Relaxed structures from a DFT study of SiMe2(NMe2)2 adsorbed on bare θ-TaN(0001), ending in Ta

They can include metastable forms and reference structures, such as a clean host or a free molecule. Learned potentials proposed many of the starting structures, and made any amorphous part.

A slab (C6H18N38SiTa48), relaxed in r2SCAN+rVV10 with the first 36 atoms held:
111
Lattice="10.1499 0 0 -5.0749 8.79 0 0 0 30" pbc="T T F"
Ta 0 0 5
Ta 5.075 0 5
Ta 2.537 1.465 5
Ta 7.612 1.465 5
Ta 0 2.93 5
Ta 5.075 2.93 5
Ta -2.537 4.395 5
Ta 2.537 4.395 5
Ta 0 5.86 5
Ta 5.075 5.86 5
Ta -2.537 7.325 5
Ta 2.537 7.325 5
N 3.383 0 6.44
N 8.458 0 6.44
N 0.846 1.465 6.44
N 5.921 1.465 6.44
N -1.692 2.93 6.44
N 3.383 2.93 6.44
N 0.846 4.395 6.44
N 5.921 4.395 6.44
N -1.692 5.86 6.44
N 3.383 5.86 6.44
N -4.229 7.325 6.44
N 0.846 7.325 6.44
Ta 0 0 7.88
Ta 5.075 0 7.88
Ta 2.537 1.465 7.88
Ta 7.612 1.465 7.88
Ta 0 2.93 7.88
Ta 5.075 2.93 7.88
Ta -2.537 4.395 7.88
Ta 2.537 4.395 7.88
Ta 0 5.86 7.88
Ta 5.075 5.86 7.88
Ta -2.537 7.325 7.88
Ta 2.537 7.325 7.88
N 3.383 0 9.319
N 8.456 0.003 9.323
N 0.842 1.467 9.323
N 5.926 1.464 9.323
N -1.692 2.929 9.332
N 3.384 2.929 9.318
N 0.842 4.392 9.324
N 5.926 4.394 9.323
N -1.694 5.855 9.323
N 3.383 5.859 9.319
N 0.844 7.322 9.318
N 5.919 7.326 9.318
Ta 5.078 0 10.76
Ta 10.144 0.006 10.766
Ta 2.535 1.469 10.761
Ta 7.615 1.466 10.789
Ta -0.006 2.93 10.786
Ta 5.081 2.93 10.765
Ta -2.535 4.392 10.789
Ta 2.535 4.391 10.761
Ta -0.006 5.854 10.767
Ta 5.078 5.86 10.761
Ta -2.537 7.323 10.758
Ta 2.537 7.326 10.759
N 3.381 0.006 12.16
N 0.842 1.468 12.191
N 5.916 1.462 12.181
N -1.681 2.929 12.241
N 3.389 2.929 12.179
N 0.84 4.39 12.193
N 5.917 4.395 12.182
N -1.697 5.864 12.188
N 3.38 5.851 12.16
N -4.233 7.335 12.163
N 0.841 7.316 12.164
N 3.379 8.784 12.189
Ta 5.055 0.001 13.628
Ta 2.557 1.466 13.627
Ta 5.08 2.929 13.631
Ta 2.56 4.391 13.626
Ta 0.025 5.885 13.646
Ta 5.054 5.86 13.63
Ta 2.509 7.271 13.613
Ta -2.571 7.38 13.61
Ta -5.045 8.766 13.647
Ta 7.594 1.455 13.741
Ta 0.05 2.929 13.714
Ta 7.588 4.398 13.739
H 0.881 2.929 15.659
H -0.121 5.43 15.743
H -0.107 0.424 15.76
N 7.973 0.952 15.896
N -2.186 4.897 15.895
Si 8.272 2.929 16.029
H -1.28 6.821 16.002
H 3.819 7.831 16.058
C -1.075 5.765 16.234
H 6.465 6.354 16.231
H 1.414 8.273 16.247
C 9.092 0.102 16.261
C 0.013 2.936 16.383
H 5.961 1.149 16.521
H 5.956 4.686 16.532
C 6.798 0.463 16.641
C 6.787 5.384 16.638
H 0.23 2.065 17.001
H 0.228 3.816 16.988
H 9.344 0.186 17.331
H -0.818 5.715 17.305
H 7.03 0.348 17.707
H -3.127 5.515 17.701
C 7.674 2.926 17.847
H 6.596 2.921 18.008
H 8.088 2.051 18.353
H -2.07 3.805 18.351

A slab (C6H18N38SiTa48), relaxed in r2SCAN+rVV10 with the first 36 atoms held:
111
Lattice="10.1499 0 0 -5.0749 8.79 0 0 0 30" pbc="T T F"
Ta 0 0 5
Ta 5.075 0 5
Ta 2.537 1.465 5
Ta 7.612 1.465 5
Ta 0 2.93 5
Ta 5.075 2.93 5
Ta -2.537 4.395 5
Ta 2.537 4.395 5
Ta 0 5.86 5
Ta 5.075 5.86 5
Ta -2.537 7.325 5
Ta 2.537 7.325 5
N 3.383 0 6.44
N 8.458 0 6.44
N 0.846 1.465 6.44
N 5.921 1.465 6.44
N -1.692 2.93 6.44
N 3.383 2.93 6.44
N 0.846 4.395 6.44
N 5.921 4.395 6.44
N -1.692 5.86 6.44
N 3.383 5.86 6.44
N -4.229 7.325 6.44
N 0.846 7.325 6.44
Ta 0 0 7.88
Ta 5.075 0 7.88
Ta 2.537 1.465 7.88
Ta 7.612 1.465 7.88
Ta 0 2.93 7.88
Ta 5.075 2.93 7.88
Ta -2.537 4.395 7.88
Ta 2.537 4.395 7.88
Ta 0 5.86 7.88
Ta 5.075 5.86 7.88
Ta -2.537 7.325 7.88
Ta 2.537 7.325 7.88
N 0.845 1.463 9.319
N 5.92 1.465 9.319
N -1.694 2.933 9.322
N 3.384 2.93 9.318
N 0.844 4.396 9.319
N 5.923 4.399 9.328
N -1.696 5.858 9.326
N 3.387 5.86 9.322
N 0.844 7.323 9.319
N 5.922 7.32 9.326
N -1.694 8.786 9.321
N 3.384 8.789 9.319
Ta 2.536 1.462 10.76
Ta 7.61 1.469 10.762
Ta -0.002 2.933 10.762
Ta 5.077 2.934 10.767
Ta -2.54 4.398 10.788
Ta 2.542 4.395 10.762
Ta -0.005 5.858 10.768
Ta 5.079 5.86 10.788
Ta -2.541 7.319 10.78
Ta 2.541 7.324 10.762
Ta -0.002 8.788 10.76
Ta 5.076 8.785 10.767
N 3.383 0.001 12.177
N 8.454 0.005 12.162
N 0.839 1.464 12.161
N 5.916 1.462 12.162
N -1.693 2.932 12.188
N 3.383 2.924 12.162
N 0.853 4.393 12.162
N 5.924 4.4 12.212
N -1.698 5.858 12.207
N 3.386 5.86 12.188
N 0.848 7.318 12.163
N 5.921 7.318 12.205
Ta -0.013 0.031 13.633
Ta 5.076 0.011 13.626
Ta 7.622 1.443 13.626
Ta 2.545 1.473 13.624
Ta 0.025 2.901 13.622
Ta 5.063 2.903 13.622
Ta 2.514 4.39 13.625
Ta 0.034 5.866 13.637
Ta 2.501 7.331 13.624
Ta -2.528 7.348 13.691
Ta -2.525 4.376 13.755
Ta 5.053 5.86 13.754
H -2.127 8.063 15.623
N -2.396 4.396 16.088
H -0.582 5.531 16.133
N 4.996 5.927 16.087
H 4.971 8.064 16.194
H -0.385 3.767 16.267
H 3.134 4.981 16.328
H 3.383 7.276 16.29
H 7.962 2.322 16.357
H 4.503 3.872 16.405
H 6.295 2.882 16.467
C -2.494 7.456 16.507
C -1.007 4.617 16.566
Si 6.747 5.832 16.567
C 4.431 7.203 16.599
C 7.321 3.127 16.733
C 4.159 4.862 16.699
H -3.108 8.184 17.045
H -1.573 7.322 17.084
H -0.972 4.703 17.66
H 4.472 7.24 17.696
H 7.424 3.186 17.822
H 4.151 4.949 17.791
C 6.625 5.611 18.456
H 6.103 4.713 18.787
H -2.526 5.587 18.899
H 6.116 6.467 18.904

A slab (C6H18N38SiTa48), relaxed in r2SCAN+rVV10 with the first 36 atoms held:
111
Lattice="10.1499 0 0 -5.0749 8.79 0 0 0 30" pbc="T T F"
Ta 0 0 5
Ta 5.075 0 5
Ta 2.537 1.465 5
Ta 7.612 1.465 5
Ta 0 2.93 5
Ta 5.075 2.93 5
Ta -2.537 4.395 5
Ta 2.537 4.395 5
Ta 0 5.86 5
Ta 5.075 5.86 5
Ta -2.537 7.325 5
Ta 2.537 7.325 5
N 3.383 0 6.44
N 8.458 0 6.44
N 0.846 1.465 6.44
N 5.921 1.465 6.44
N -1.692 2.93 6.44
N 3.383 2.93 6.44
N 0.846 4.395 6.44
N 5.921 4.395 6.44
N -1.692 5.86 6.44
N 3.383 5.86 6.44
N -4.229 7.325 6.44
N 0.846 7.325 6.44
Ta 0 0 7.88
Ta 5.075 0 7.88
Ta 2.537 1.465 7.88
Ta 7.612 1.465 7.88
Ta 0 2.93 7.88
Ta 5.075 2.93 7.88
Ta -2.537 4.395 7.88
Ta 2.537 4.395 7.88
Ta 0 5.86 7.88
Ta 5.075 5.86 7.88
Ta -2.537 7.325 7.88
Ta 2.537 7.325 7.88
N 8.455 0.003 9.323
N 0.845 1.467 9.319
N 5.922 1.467 9.328
N 3.388 2.929 9.323
N 8.453 2.93 9.328
N 0.843 4.395 9.32
N 5.924 4.39 9.329
N -1.694 5.855 9.327
N 3.384 5.86 9.318
N -4.228 7.323 9.318
N 0.843 7.323 9.321
N -1.692 8.787 9.321
Ta 0 0.003 10.756
Ta 5.074 0.001 10.767
Ta 2.542 1.464 10.759
Ta 7.609 1.467 10.782
Ta -0.007 2.934 10.766
Ta 5.078 2.929 10.784
Ta 2.541 4.397 10.758
Ta 7.609 4.389 10.792
Ta -0.004 5.857 10.768
Ta 5.081 5.856 10.764
Ta -2.537 7.321 10.762
Ta 2.534 7.326 10.759
N 0.853 1.467 12.158
N 5.923 1.466 12.21
N 3.382 2.929 12.187
N 8.451 2.916 12.211
N 0.851 4.393 12.168
N 5.912 4.384 12.209
N -1.69 5.862 12.21
N 3.384 5.867 12.16
N -4.23 7.328 12.167
N 0.838 7.316 12.179
N -1.701 8.781 12.173
N 3.385 8.783 12.18
Ta 2.522 1.465 13.618
Ta 0.068 2.902 13.627
Ta 2.513 4.397 13.614
Ta 5.029 5.891 13.617
Ta 2.541 7.328 13.621
Ta -5.063 8.772 13.611
Ta 0.008 8.787 13.616
Ta 7.652 1.446 13.719
Ta 5.042 2.933 13.746
Ta 7.589 4.364 13.711
Ta 0.008 5.873 13.672
Ta -2.546 7.333 13.652
N -1.69 5.78 15.286
H 7.974 0.446 15.61
H 0.52 5.548 15.605
H -2.852 7.677 15.615
Si 6.801 2.877 15.88
H 5.001 0.52 16.019
N 4.969 2.648 16.029
C -0.51 5.367 16.074
C -2.535 6.688 16.092
H 3.405 1.266 16.324
H -0.533 4.302 16.301
C 7.612 1.21 16.359
H -3.459 6.206 16.399
C 4.483 1.36 16.513
H 3.19 3.641 16.543
H 4.616 4.679 16.502
C 4.258 3.691 16.788
H 8.515 1.449 16.924
H 6.929 0.638 16.992
H -0.423 5.954 16.99
H -1.985 7.06 16.959
C 7.176 3.743 17.541
H 4.654 1.249 17.596
H -1.903 3.821 17.72
H 6.729 4.724 17.678
H 4.391 3.546 17.869
H 6.772 3.083 18.317

A slab (C6H18N38SiTa48), relaxed in r2SCAN+rVV10 with the first 36 atoms held:
111
Lattice="10.1499 0 0 -5.0749 8.79 0 0 0 30" pbc="T T F"
Ta 0 0 5
Ta 5.075 0 5
Ta 2.537 1.465 5
Ta 7.612 1.465 5
Ta 0 2.93 5
Ta 5.075 2.93 5
Ta -2.537 4.395 5
Ta 2.537 4.395 5
Ta 0 5.86 5
Ta 5.075 5.86 5
Ta -2.537 7.325 5
Ta 2.537 7.325 5
N 3.383 0 6.44
N 8.458 0 6.44
N 0.846 1.465 6.44
N 5.921 1.465 6.44
N -1.692 2.93 6.44
N 3.383 2.93 6.44
N 0.846 4.395 6.44
N 5.921 4.395 6.44
N -1.692 5.86 6.44
N 3.383 5.86 6.44
N -4.229 7.325 6.44
N 0.846 7.325 6.44
Ta 0 0 7.88
Ta 5.075 0 7.88
Ta 2.537 1.465 7.88
Ta 7.612 1.465 7.88
Ta 0 2.93 7.88
Ta 5.075 2.93 7.88
Ta -2.537 4.395 7.88
Ta 2.537 4.395 7.88
Ta 0 5.86 7.88
Ta 5.075 5.86 7.88
Ta -2.537 7.325 7.88
Ta 2.537 7.325 7.88
N 0.846 1.461 9.32
N 5.918 1.459 9.322
N 3.38 2.927 9.318
N 8.456 2.93 9.318
N 0.843 4.399 9.323
N 5.921 4.397 9.318
N -1.691 5.865 9.329
N 3.385 5.86 9.32
N -4.226 7.325 9.328
N 0.842 7.324 9.327
N -1.691 8.784 9.329
N 3.386 8.787 9.321
Ta 2.537 1.456 10.766
Ta 7.612 1.46 10.758
Ta -0.004 2.932 10.756
Ta 5.071 2.927 10.753
Ta -2.538 4.403 10.764
Ta 2.535 4.398 10.759
Ta -0.002 5.863 10.784
Ta 5.078 5.861 10.765
Ta -2.533 7.324 10.795
Ta 2.536 7.324 10.766
Ta -5.071 8.787 10.768
Ta -0.001 8.784 10.781
N 3.399 0 12.213
N 0.842 1.471 12.17
N 5.922 1.467 12.175
N 3.372 2.932 12.156
N 8.45 2.926 12.157
N 0.844 4.396 12.186
N 5.918 4.386 12.164
N -1.678 5.858 12.212
N 3.394 5.856 12.174
N 0.845 7.323 12.209
N 5.915 7.324 12.217
N 3.395 8.787 12.178
Ta 2.529 1.532 13.626
Ta 7.606 1.471 13.618
Ta 0.003 2.907 13.607
Ta 5.078 2.943 13.603
Ta 7.607 4.332 13.617
Ta 2.541 4.381 13.617
Ta 2.542 7.326 13.614
Ta 5.072 0.042 13.717
Ta 10.137 0.011 13.671
Ta 0.013 5.829 13.749
Ta 5.064 5.846 13.662
Ta -2.5 7.322 13.726
N -4.205 7.31 15.255
H 0.504 0.678 15.54
H 5.558 5.141 15.501
H 5.85 0.804 15.558
Si -0.821 7.405 15.888
N 0.254 5.901 16.036
C 5.625 6.126 16.075
H 2.126 6.909 16.069
C -4.526 8.478 16.101
C 5.364 0.121 16.319
H 2.195 5.161 16.388
H 0.188 3.857 16.53
H -1.39 4.645 16.486
C 1.607 6.073 16.56
H 4.706 6.262 16.649
H 6.46 5.889 16.735
H 4.692 8.341 16.651
C -0.349 4.781 16.778
H -3.698 8.68 16.78
H 4.749 0.815 16.894
H 1.128 8.577 16.932
H 1.591 6.28 17.642
C -1.657 7.375 17.61
H -2.362 6.574 17.814
H -2.136 8.329 17.831
H -0.288 4.954 17.861
H -0.833 7.271 18.325

A slab (C6H18N38SiTa48), relaxed in r2SCAN+rVV10 with the first 36 atoms held:
111
Lattice="10.1499 0 0 -5.0749 8.79 0 0 0 30" pbc="T T F"
Ta 0 0 5
Ta 5.075 0 5
Ta 2.537 1.465 5
Ta 7.612 1.465 5
Ta 0 2.93 5
Ta 5.075 2.93 5
Ta -2.537 4.395 5
Ta 2.537 4.395 5
Ta 0 5.86 5
Ta 5.075 5.86 5
Ta -2.537 7.325 5
Ta 2.537 7.325 5
N 3.383 0 6.44
N 8.458 0 6.44
N 0.846 1.465 6.44
N 5.921 1.465 6.44
N -1.692 2.93 6.44
N 3.383 2.93 6.44
N 0.846 4.395 6.44
N 5.921 4.395 6.44
N -1.692 5.86 6.44
N 3.383 5.86 6.44
N -4.229 7.325 6.44
N 0.846 7.325 6.44
Ta 0 0 7.88
Ta 5.075 0 7.88
Ta 2.537 1.465 7.88
Ta 7.612 1.465 7.88
Ta 0 2.93 7.88
Ta 5.075 2.93 7.88
Ta -2.537 4.395 7.88
Ta 2.537 4.395 7.88
Ta 0 5.86 7.88
Ta 5.075 5.86 7.88
Ta -2.537 7.325 7.88
Ta 2.537 7.325 7.88
N 3.382 0.002 9.32
N 8.458 0.004 9.324
N 0.842 1.469 9.329
N 5.926 1.465 9.322
N -1.691 2.928 9.334
N 3.382 2.928 9.318
N 0.842 4.389 9.325
N 5.925 4.393 9.321
N -1.694 5.855 9.322
N 3.381 5.858 9.317
N -4.231 7.328 9.316
N 0.845 7.324 9.319
Ta 0 0.008 10.769
Ta 2.535 1.465 10.768
Ta 7.616 1.468 10.787
Ta -0.003 2.928 10.8
Ta 5.081 2.928 10.761
Ta -2.536 4.391 10.781
Ta 2.534 4.391 10.76
Ta -0.004 5.855 10.764
Ta 5.075 5.858 10.752
Ta -2.54 7.325 10.758
Ta 2.533 7.328 10.758
Ta 0.003 8.789 10.761
N 0.858 1.471 12.227
N 5.923 1.462 12.186
N 3.393 2.93 12.161
N 0.847 4.402 12.187
N 5.922 4.405 12.171
N -1.696 5.866 12.178
N 3.374 5.86 12.159
N 0.841 7.32 12.175
N 5.912 7.326 12.16
N -1.685 8.779 12.166
N 3.384 8.785 12.188
N 8.449 2.921 12.252
Ta 5.05 2.92 13.622
Ta 2.554 4.428 13.627
Ta -0.012 5.862 13.631
Ta 5.054 5.881 13.603
Ta -2.529 7.338 13.618
Ta 2.529 7.308 13.623
Ta 5.042 8.707 13.637
Ta -0.013 8.775 13.627
Ta 7.598 1.423 13.726
Ta 2.583 1.491 13.657
Ta 0.028 2.959 13.735
Ta -2.558 4.443 13.725
N 1.317 1.95 15.372
H 0.034 0.191 15.697
H 7.048 0.61 15.654
H 5.456 2.985 15.869
Si 8.355 3.001 15.881
H 2.221 3.827 15.936
N 7.089 4.355 15.966
C 0.886 0.772 16.14
H 5.008 4.706 16.175
H 1.712 0.087 16.349
C 2.072 2.808 16.327
C 7.478 1.363 16.376
C 5.755 3.929 16.377
H -3.395 6.37 16.445
H -1.702 5.871 16.547
H 3.048 2.375 16.566
C -2.723 5.558 16.752
H 8.206 0.783 16.945
H 6.63 1.594 17.025
H 0.434 1.069 17.093
H 1.504 2.929 17.252
C -0.929 3.365 17.535
H 5.722 3.691 17.453
H -0.299 4.254 17.508
H -2.852 5.376 17.826
H -0.343 2.532 17.91
H -1.73 3.532 18.263

A slab (C6H18N38SiTa48), relaxed in rev-vdW-DF2 with the first 36 atoms held:
111
Lattice="10.1844 0 0 -5.0922 8.8199 0 0 0 30.102" pbc="T T F"
Ta 0 0 5.017
Ta 5.092 0 5.017
Ta 2.546 1.47 5.017
Ta 7.638 1.47 5.017
Ta 0 2.94 5.017
Ta 5.092 2.94 5.017
Ta -2.546 4.41 5.017
Ta 2.546 4.41 5.017
Ta 0 5.88 5.017
Ta 5.092 5.88 5.017
Ta -2.546 7.35 5.017
Ta 2.546 7.35 5.017
N 3.394 0 6.462
N 8.487 0 6.462
N 0.849 1.47 6.462
N 5.941 1.47 6.462
N -1.698 2.94 6.462
N 3.395 2.94 6.462
N 0.849 4.41 6.462
N 5.941 4.41 6.462
N -1.698 5.88 6.462
N 3.394 5.88 6.462
N -4.243 7.35 6.462
N 0.849 7.35 6.462
Ta 0 0 7.907
Ta 5.092 0 7.907
Ta 2.546 1.47 7.907
Ta 7.638 1.47 7.907
Ta 0 2.94 7.907
Ta 5.092 2.94 7.907
Ta -2.546 4.41 7.907
Ta 2.546 4.41 7.907
Ta 0 5.88 7.907
Ta 5.092 5.88 7.907
Ta -2.546 7.35 7.907
Ta 2.546 7.35 7.907
N 5.939 7.351 9.35
N 3.395 0.001 9.351
N 8.485 0.004 9.355
N 0.845 1.472 9.356
N 5.946 1.47 9.356
N -1.698 2.939 9.364
N 3.396 2.94 9.351
N 0.845 4.406 9.356
N 5.946 4.409 9.355
N -1.699 5.875 9.354
N 3.395 5.878 9.351
N 0.847 7.348 9.35
Ta 5.095 0.001 10.797
Ta 10.179 0.007 10.802
Ta 2.545 1.474 10.798
Ta 7.641 1.472 10.825
Ta -0.006 2.939 10.822
Ta 5.099 2.94 10.803
Ta -2.544 4.407 10.824
Ta 2.544 4.405 10.798
Ta -0.006 5.873 10.802
Ta 5.096 5.879 10.798
Ta -2.546 7.348 10.794
Ta 2.545 7.351 10.795
N 3.393 0.006 12.198
N 0.844 1.473 12.234
N 5.941 1.467 12.225
N 3.401 2.939 12.221
N 0.842 4.405 12.233
N 5.942 4.41 12.225
N -1.703 5.885 12.226
N 3.392 5.871 12.199
N 0.843 7.34 12.204
N -4.248 7.36 12.203
N 3.391 8.813 12.228
N -1.688 2.939 12.282
Ta 5.07 -0.001 13.67
Ta 2.564 1.467 13.671
Ta 5.097 2.938 13.677
Ta 2.565 4.408 13.67
Ta 0.018 5.908 13.685
Ta 5.069 5.88 13.672
Ta 2.526 7.299 13.655
Ta -2.568 7.398 13.652
Ta -5.067 8.791 13.686
Ta 7.626 1.451 13.786
Ta 0.046 2.941 13.754
Ta 7.621 4.425 13.784
H 0.868 2.931 15.709
H -0.117 0.421 15.821
H -0.157 5.476 15.824
N 7.987 0.947 15.957
N -2.224 4.909 15.961
Si 8.283 2.935 16.094
H -1.338 6.849 16.103
H 3.822 7.848 16.12
C 9.109 0.098 16.328
C -1.122 5.785 16.326
H 6.431 6.352 16.28
H 1.402 8.289 16.293
C -0.001 2.945 16.445
H 5.959 1.147 16.569
H 5.937 4.663 16.573
C 6.804 0.456 16.695
C 6.763 5.377 16.692
H 0.223 3.835 17.048
H 0.222 2.069 17.07
H 9.359 0.182 17.408
H -0.874 5.721 17.408
H 7.028 0.337 17.771
H 6.982 5.513 17.768
C 7.681 2.926 17.923
H 6.594 2.915 18.077
H 8.099 2.045 18.433
H -2.101 3.813 18.434

A slab (C6H18N38SiTa48), relaxed in vdW-DF2 with the first 36 atoms held:
111
Lattice="10.427 0 0 -5.2135 9.03 0 0 0 30.819" pbc="T T F"
Ta 0 0 5.137
Ta 5.214 0 5.137
Ta 2.606 1.505 5.137
Ta 7.82 1.505 5.137
Ta 0 3.01 5.137
Ta 5.214 3.01 5.137
Ta -2.606 4.515 5.137
Ta 2.606 4.515 5.137
Ta 0 6.02 5.137
Ta 5.213 6.02 5.137
Ta -2.606 7.525 5.137
Ta 2.606 7.525 5.137
N 3.475 0 6.616
N 8.689 0 6.616
N 0.869 1.505 6.616
N 6.083 1.505 6.616
N -1.738 3.01 6.616
N 3.475 3.01 6.616
N 0.869 4.515 6.616
N 6.083 4.515 6.616
N -1.738 6.02 6.616
N 3.475 6.02 6.616
N -4.345 7.525 6.616
N 0.869 7.525 6.616
Ta 0 0 8.095
Ta 5.214 0 8.095
Ta 2.606 1.505 8.095
Ta 7.82 1.505 8.095
Ta 0 3.01 8.095
Ta 5.214 3.01 8.095
Ta -2.606 4.515 8.095
Ta 2.606 4.515 8.095
Ta 0 6.02 8.095
Ta 5.213 6.02 8.095
Ta -2.606 7.525 8.095
Ta 2.606 7.525 8.095
N 3.476 -0.001 9.573
N 8.687 0.004 9.579
N 0.867 1.505 9.574
N 6.087 1.505 9.579
N 3.475 3.009 9.573
N 8.685 3.009 9.586
N 0.867 4.514 9.574
N 6.087 4.513 9.579
N -1.74 6.015 9.579
N 3.476 6.019 9.573
N 0.869 7.525 9.573
N 6.082 7.523 9.573
Ta -0.002 0.003 11.059
Ta 5.216 0 11.059
Ta 2.607 1.505 11.055
Ta 7.819 1.508 11.088
Ta -0.004 3.01 11.067
Ta 5.22 3.01 11.063
Ta 2.607 4.515 11.055
Ta 7.819 4.511 11.088
Ta -0.002 6.018 11.058
Ta 5.217 6.02 11.059
Ta -2.607 7.522 11.057
Ta 2.606 7.529 11.057
N 8.683 0.007 12.516
N 0.87 1.505 12.493
N 6.087 1.502 12.517
N 3.478 3.008 12.486
N 0.87 4.513 12.492
N 6.087 4.516 12.517
N -1.744 6.01 12.515
N 3.476 6.02 12.485
N 0.866 7.521 12.488
N 6.08 7.526 12.488
N -1.737 9.026 12.485
N 8.681 3.008 12.552
Ta 2.613 1.498 14.011
Ta 0.03 3.006 14.009
Ta 5.167 3.009 13.994
Ta 2.612 4.515 14.009
Ta 0.013 6.032 13.998
Ta 5.186 6.027 14.007
Ta -2.6 7.536 13.998
Ta 2.614 7.509 13.997
Ta -5.201 9.012 14.001
Ta -0.027 9.021 14.005
Ta 7.832 1.49 14.151
Ta -2.598 4.529 14.15
H 0.385 3.25 16.675
H 6.008 0.258 16.817
N 7.76 1.471 16.817
N 7.768 4.542 16.826
H 6.033 5.778 16.832
H 9.612 0.373 16.922
H -0.785 5.603 16.942
H -2.221 6.627 16.941
H 2.943 8.408 16.943
H 5.671 1.975 17.017
H 5.673 4.065 17.026
C 8.598 0.305 17.309
C 6.354 1.177 17.296
C 6.367 4.852 17.306
C -1.802 5.694 17.318
C -0.121 3.029 17.618
Si 8.423 3.003 17.572
H 0.266 2.074 17.98
H 0.194 3.799 18.33
H 8.623 0.269 18.408
H 6.328 1.03 18.382
H 6.345 4.994 18.394
H -1.787 5.736 18.416
C 7.901 2.995 19.407
H 6.824 2.977 19.575
H 8.33 2.124 19.911
H -2.127 3.88 19.909

A slab (C6H18N38SiTa48), relaxed in rev-vdW-DF2 with the first 36 atoms held:
111
Lattice="10.1844 0 0 -5.0922 8.8199 0 0 0 30.102" pbc="T T F"
Ta 0 0 5.017
Ta 5.092 0 5.017
Ta 2.546 1.47 5.017
Ta 7.638 1.47 5.017
Ta 0 2.94 5.017
Ta 5.092 2.94 5.017
Ta -2.546 4.41 5.017
Ta 2.546 4.41 5.017
Ta 0 5.88 5.017
Ta 5.092 5.88 5.017
Ta -2.546 7.35 5.017
Ta 2.546 7.35 5.017
N 3.394 0 6.462
N 8.487 0 6.462
N 0.849 1.47 6.462
N 5.941 1.47 6.462
N -1.698 2.94 6.462
N 3.395 2.94 6.462
N 0.849 4.41 6.462
N 5.941 4.41 6.462
N -1.698 5.88 6.462
N 3.394 5.88 6.462
N -4.243 7.35 6.462
N 0.849 7.35 6.462
Ta 0 0 7.907
Ta 5.092 0 7.907
Ta 2.546 1.47 7.907
Ta 7.638 1.47 7.907
Ta 0 2.94 7.907
Ta 5.092 2.94 7.907
Ta -2.546 4.41 7.907
Ta 2.546 4.41 7.907
Ta 0 5.88 7.907
Ta 5.092 5.88 7.907
Ta -2.546 7.35 7.907
Ta 2.546 7.35 7.907
N 0.849 1.467 9.351
N 5.938 1.465 9.354
N 3.392 2.938 9.351
N 8.485 2.941 9.351
N 0.846 4.414 9.355
N 5.941 4.412 9.35
N -1.697 5.885 9.361
N 3.397 5.881 9.352
N 0.845 7.35 9.359
N -4.239 7.35 9.359
N -1.697 8.814 9.36
N 3.398 8.818 9.352
Ta 2.545 1.462 10.803
Ta 7.638 1.466 10.795
Ta -0.003 2.943 10.793
Ta 5.09 2.937 10.792
Ta -2.547 4.419 10.802
Ta 2.544 4.414 10.795
Ta -0.002 5.884 10.819
Ta 5.096 5.881 10.801
Ta 2.545 7.349 10.802
Ta -2.541 7.35 10.831
Ta -5.088 8.818 10.803
Ta -0.001 8.815 10.817
N 0.844 1.476 12.21
N 5.942 1.469 12.218
N 3.385 2.943 12.197
N 8.48 2.937 12.197
N 0.847 4.416 12.228
N 5.937 4.403 12.208
N 3.407 5.876 12.213
N 3.408 8.818 12.217
N 3.412 0 12.256
N -1.683 5.878 12.254
N 0.847 7.349 12.251
N 5.937 7.349 12.253
Ta 5.095 2.952 13.65
Ta 10.17 0.009 13.708
Ta 2.541 1.539 13.67
Ta 7.633 1.474 13.66
Ta 0.004 2.919 13.652
Ta 7.635 4.347 13.662
Ta 2.553 4.4 13.658
Ta 5.08 5.869 13.701
Ta 2.551 7.356 13.654
Ta 5.087 0.038 13.758
Ta 0.014 5.853 13.789
Ta -2.513 7.347 13.771
N -4.23 7.349 15.31
H 0.474 0.701 15.583
H 5.842 0.802 15.642
H 5.563 5.172 15.562
Si -0.845 7.418 15.949
N 0.255 5.908 16.081
C 5.622 6.165 16.135
H 2.117 6.95 16.134
C -4.54 8.53 16.153
C 5.342 0.121 16.399
H 2.214 5.189 16.442
H 0.213 3.846 16.547
H -1.386 4.62 16.505
C 1.605 6.096 16.621
H 4.687 6.303 16.698
H 4.721 8.39 16.734
C -0.341 4.768 16.808
H 6.451 5.934 16.818
H -3.692 8.752 16.815
H 4.701 0.813 16.965
H 1.084 8.611 17.036
H 1.577 6.292 17.714
C -1.673 7.348 17.685
H -0.286 4.926 17.903
H -2.342 6.502 17.879
H -2.205 8.28 17.915
H -0.838 7.277 18.403
